Relaxed structures: P63/mmc AuSn(10-10) on Ibam SiSe2(010)

6 cells of AuSn(10-10) on 4 of SiSe2(010), with [1-210] along [101]; the film is strained by +0.5% and −3.7% in the plane and +2.5% along its normal. The learned potential PET-MAD placed the film on the substrate, for up to three pairs of terminations. DFT then relaxed up to 6 Å on each side of the interface, with the rest of the substrate held and the rest of the film rigid, and the same atoms of each slab alone.

The interface (48 Au, 64 Se, 32 Si and 48 Sn atoms), relaxed in r2SCAN+rVV10:
192
Lattice="5.8508 6.0077 0 -11.7015 12.0155 0 0 0 48" pbc="T T F"
Se -0.002 4.267 7.302
Se -2.926 7.778 7.292
Se 2.925 7.778 7.292
Se -5.853 10.275 7.302
Se -0.002 10.275 7.302
Se -8.777 13.786 7.292
Se -2.926 13.786 7.292
Se -5.853 16.282 7.302
Si -1.464 3.014 8.522
Si 1.46 3.014 8.519
Si -7.315 9.022 8.522
Si -4.391 9.022 8.519
Si -1.464 9.022 8.522
Si 1.459 9.021 8.519
Si -7.315 15.03 8.522
Si -4.391 15.029 8.519
Se 0 1.739 9.723
Se -2.929 4.278 9.732
Se 2.922 4.278 9.732
Se -5.851 7.747 9.723
Se -0.001 7.747 9.723
Se -8.78 10.286 9.732
Se -2.929 10.286 9.732
Se -5.851 13.755 9.723
Se 0 4.725 12.186
Se -2.925 7.29 12.186
Se 2.925 7.29 12.186
Se -5.851 10.733 12.186
Se 0 10.733 12.186
Se -8.776 13.298 12.186
Se -2.925 13.298 12.186
Se -5.851 16.741 12.186
Si -4.388 6.008 13.382
Si -1.463 6.008 13.382
Si 1.463 6.008 13.382
Si 4.388 6.008 13.382
Si -10.239 12.016 13.382
Si -7.314 12.015 13.382
Si -4.388 12.016 13.382
Si -1.463 12.016 13.382
Se 0 1.283 14.578
Se -2.925 4.725 14.578
Se 2.925 4.725 14.578
Se -5.851 7.29 14.578
Se 0 7.29 14.578
Se -8.776 10.733 14.578
Se -2.925 10.733 14.578
Se -5.851 13.298 14.578
Se 0 4.287 17.006
Se -2.925 7.729 17.006
Se 2.925 7.729 17.006
Se -5.851 10.294 17.006
Se 0 10.294 17.006
Se -8.776 13.737 17.006
Se -2.925 13.737 17.006
Se -5.851 16.302 17.006
Si -1.463 3.004 18.203
Si 1.463 3.004 18.203
Si -7.314 9.012 18.203
Si -4.388 9.012 18.203
Si -1.463 9.012 18.203
Si 1.463 9.012 18.203
Si -7.314 15.019 18.203
Si -4.388 15.019 18.203
Se 0 1.721 19.399
Se -2.925 4.287 19.399
Se 2.925 4.287 19.399
Se -5.851 7.729 19.399
Se 0 7.729 19.399
Se -8.776 10.294 19.399
Se -2.925 10.294 19.399
Se -5.851 13.737 19.399
Se -5.798 10.737 21.692
Se -8.85 13.274 21.707
Se -2.914 13.331 21.721
Se -5.886 16.689 21.725
Se -0.062 4.684 21.946
Se -2.876 7.323 21.944
Se 2.892 7.252 21.935
Se 0.025 10.761 21.915
Si -7.324 11.997 22.825
Si -10.249 11.93 22.92
Si -4.398 12.073 22.913
Si 4.388 5.904 23.017
Si -1.48 12.096 23.002
Si 1.453 5.925 23.118
Si -4.395 6.08 23.109
Si -1.47 6.004 23.177
Se -8.72 10.642 24.033
Se -5.929 13.338 24.047
Se 2.95 4.576 24.206
Se -5.9 7.417 24.199
Se 0.033 1.073 24.284
Se -2.97 10.904 24.261
Se -2.993 4.839 24.426
Se 0.051 7.169 24.429
Sn 0.392 3.948 26.867
Sn 3.295 6.993 26.888
Sn -3.486 7.957 26.873
Sn -0.537 10.917 26.888
Sn -7.4 11.958 26.938
Sn -4.47 14.963 26.886
Au -0.104 1.423 28.143
Au -2.017 3.481 28.133
Au 2.822 4.431 28.132
Au -3.985 5.442 28.15
Au -5.915 7.459 28.139
Au -1.069 8.418 28.126
Au -7.885 9.429 28.134
Au -2.988 10.472 28.149
Au -6.906 14.482 28.135
Au 0.896 6.453 28.153
Au -9.852 11.455 28.16
Au -4.942 12.456 28.158
Sn 1.379 8.95 29.325
Sn -5.441 9.952 29.331
Sn -2.501 12.953 29.343
Sn -9.356 13.955 29.33
Sn -6.448 16.963 29.342
Sn -1.546 5.949 29.35
Sn -1.082 2.42 30.632
Sn 1.846 5.419 30.644
Sn -4.981 6.428 30.646
Sn -2.052 9.427 30.632
Sn -8.874 10.421 30.635
Sn -5.964 13.441 30.634
Au 1.375 2.914 31.881
Au -0.612 4.92 31.9
Au 4.297 5.924 31.893
Au -2.526 6.925 31.901
Au 2.311 7.927 31.889
Au -4.512 8.931 31.882
Au 0.402 9.924 31.89
Au -6.426 10.93 31.894
Au -1.585 11.928 31.893
Au -8.415 12.929 31.895
Au -3.506 13.928 31.893
Au -5.485 15.939 31.893
Sn -3.032 4.421 33.216
Sn -0.107 7.425 33.216
Sn -6.933 8.426 33.216
Sn -4.008 11.43 33.216
Sn -10.834 12.431 33.216
Sn -7.908 15.435 33.216
Sn 0.38 3.919 34.376
Sn 3.305 6.923 34.376
Sn -3.521 7.924 34.376
Sn -0.595 10.928 34.376
Sn -7.421 11.929 34.376
Sn -4.496 14.933 34.376
Au -0.105 1.414 35.718
Au -2.056 3.418 35.717
Au 2.821 4.418 35.718
Au -4.005 5.419 35.718
Au 0.87 6.422 35.717
Au -5.956 7.423 35.717
Au -1.08 8.423 35.718
Au -7.906 9.425 35.718
Au -3.031 10.427 35.717
Au -9.857 11.428 35.717
Au -4.98 12.428 35.718
Au -6.931 14.432 35.717
Sn -1.569 5.924 36.992
Sn 1.356 8.928 36.992
Sn -5.47 9.929 36.992
Sn -2.544 12.933 36.992
Sn -9.37 13.934 36.992
Sn -6.445 16.938 36.992
Sn -1.074 2.428 38.242
Sn 1.852 5.432 38.242
Sn -4.974 6.433 38.242
Sn -2.049 9.437 38.242
Sn -8.875 10.438 38.242
Sn -5.949 13.442 38.242
Au 1.369 2.944 39.469
Au -0.587 4.911 39.466
Au 4.294 5.948 39.469
Au -2.532 6.949 39.469
Au 2.338 7.915 39.466
Au -4.488 8.916 39.466
Au 0.394 9.953 39.469
Au -6.432 10.954 39.469
Au -1.562 11.92 39.466
Au -8.388 12.921 39.466
Au -3.507 13.958 39.469
Au -5.463 15.925 39.466
Sn -3.022 4.43 40.721
Sn -0.097 7.434 40.721
Sn -6.923 8.435 40.721
Sn -3.997 11.439 40.721
Sn -10.823 12.44 40.721
Sn -7.898 15.444 40.721

The strained slab of P63/mmc AuSn(10-10) alone (48 Au and 48 Sn atoms), relaxed in r2SCAN+rVV10:
96
Lattice="5.8508 6.0077 0 -11.7015 12.0155 0 0 0 26.88" pbc="T T F"
Sn 0.392 3.927 6.521
Sn 3.318 6.93 6.521
Sn -3.51 7.935 6.521
Sn -0.584 10.937 6.521
Sn -7.409 11.937 6.521
Sn -4.484 14.941 6.52
Au -0.101 1.411 7.777
Au -2.041 3.44 7.778
Au 2.824 4.415 7.777
Au -4.001 5.418 7.777
Au 0.884 6.444 7.778
Au -5.943 7.444 7.777
Au -1.076 8.421 7.777
Au -7.902 9.422 7.776
Au -3.017 10.449 7.778
Au -9.843 11.449 7.778
Au -4.977 12.426 7.778
Au -6.918 14.454 7.777
Sn -1.56 5.929 8.975
Sn 1.365 8.933 8.974
Sn -5.461 9.934 8.975
Sn -2.535 12.938 8.975
Sn -9.361 13.938 8.974
Sn -6.436 16.942 8.975
Sn -1.093 2.402 10.271
Sn 1.832 5.406 10.271
Sn -4.994 6.407 10.271
Sn -2.068 9.412 10.271
Sn -8.894 10.412 10.271
Sn -5.97 13.416 10.271
Au 1.358 2.898 11.527
Au -0.622 4.905 11.528
Au 4.284 5.902 11.528
Au -2.542 6.904 11.528
Au 2.303 7.909 11.527
Au -4.522 8.911 11.527
Au 0.383 9.908 11.528
Au -6.443 10.909 11.528
Au -1.597 11.915 11.527
Au -8.423 12.915 11.527
Au -3.518 13.912 11.528
Au -5.498 15.919 11.528
Sn -3.047 4.4 12.852
Sn -0.121 7.404 12.852
Sn -6.947 8.405 12.852
Sn -4.022 11.409 12.852
Sn -10.848 12.41 12.852
Sn -7.922 15.414 12.852
Sn 0.366 3.898 14.012
Sn 3.291 6.902 14.012
Sn -3.535 7.903 14.012
Sn -0.609 10.907 14.012
Sn -7.435 11.908 14.012
Sn -4.51 14.912 14.012
Au -0.119 1.393 15.354
Au -2.07 3.397 15.353
Au 2.807 4.397 15.354
Au -4.019 5.398 15.354
Au 0.855 6.401 15.353
Au -5.971 7.402 15.353
Au -1.094 8.402 15.354
Au -7.92 9.403 15.354
Au -3.045 10.406 15.353
Au -9.871 11.407 15.353
Au -4.994 12.407 15.354
Au -6.946 14.411 15.353
Sn -1.583 5.903 16.628
Sn 1.342 8.907 16.628
Sn -5.484 9.908 16.628
Sn -2.558 12.912 16.628
Sn -9.384 13.914 16.628
Sn -6.459 16.917 16.628
Sn -1.088 2.407 17.878
Sn 1.838 5.411 17.878
Sn -4.988 6.412 17.878
Sn -2.063 9.416 17.878
Sn -8.889 10.417 17.878
Sn -5.963 13.421 17.878
Au 1.355 2.923 19.105
Au -0.601 4.89 19.102
Au 4.28 5.927 19.105
Au -2.546 6.928 19.105
Au 2.324 7.894 19.102
Au -4.502 8.895 19.102
Au 0.38 9.932 19.105
Au -6.446 10.933 19.105
Au -1.577 11.899 19.102
Au -8.402 12.9 19.102
Au -3.521 13.937 19.105
Au -5.477 15.904 19.102
Sn -3.036 4.409 20.357
Sn -0.111 7.413 20.357
Sn -6.937 8.414 20.357
Sn -4.012 11.418 20.357
Sn -10.838 12.419 20.357
Sn -7.912 15.423 20.357
